Relaxed structures from a DFT study of these cases:
- Ba3Zr2O7 (I4/mmm)
- Ruddlesden-Popper Ba3Zr2O7; stress-free
- perovskite BaZrO3; stress-free
- rock-salt BaO; stress-free

They can include metastable forms, forms that only their symmetry keeps from distorting, and reference structures, such as a clean host or a free molecule. Many lattices were held, and may come from another functional. Learned potentials proposed many of the starting structures, and made any amorphous part.

A crystal, started in the Ruddlesden–Popper n = 2 structure (Ba3Zr2O7), relaxed in PBEsol with the lattice free:
{"group": "Cmcm", "cell": {"a": 21.642, "b": 5.919, "c": 5.909}, "sites": [["Ba", "4c", 0, 0.2505, 0.25], ["Ba", "8g", 0.186, 0.2452, 0.25], ["O", "4c", 0, 0.2698, 0.75], ["O", "8e", 0.0928, 0, 0], ["O", "8e", 0.1, 0.5, 0], ["O", "8g", 0.1937, 0.2295, 0.75], ["Zr", "8g", 0.0976, 0.2503, 0.75]]}

A crystal, started in the Ruddlesden–Popper n = 2 structure (Ba3Zr2O7), relaxed in r2SCAN+rVV10 with the lattice free:
{"group": "I4/mmm", "cell": {"a": 4.191, "c": 21.789}, "sites": [["Ba", "2b", 0, 0, 0.5], ["Ba", "4e", 0, 0, 0.3139], ["O", "2a", 0, 0, 0], ["O", "4e", 0, 0, 0.1933], ["O", "8g", 0, 0.5, 0.0961], ["Zr", "4e", 0, 0, 0.0973]]}

A crystal, started in the Ruddlesden–Popper n = 2 structure (Ba3Zr2O7), relaxed in LDA with the lattice free:
{"group": "Cmcm", "cell": {"a": 21.457, "b": 5.876, "c": 5.86}, "sites": [["Ba", "4c", 0, 0.2507, 0.25], ["Ba", "8g", 0.1861, 0.2449, 0.25], ["O", "4c", 0, 0.2739, 0.75], ["O", "8e", 0.092, 0, 0], ["O", "8e", 0.1006, 0.5, 0], ["O", "8g", 0.194, 0.226, 0.75], ["Zr", "8g", 0.0976, 0.2503, 0.75]]}
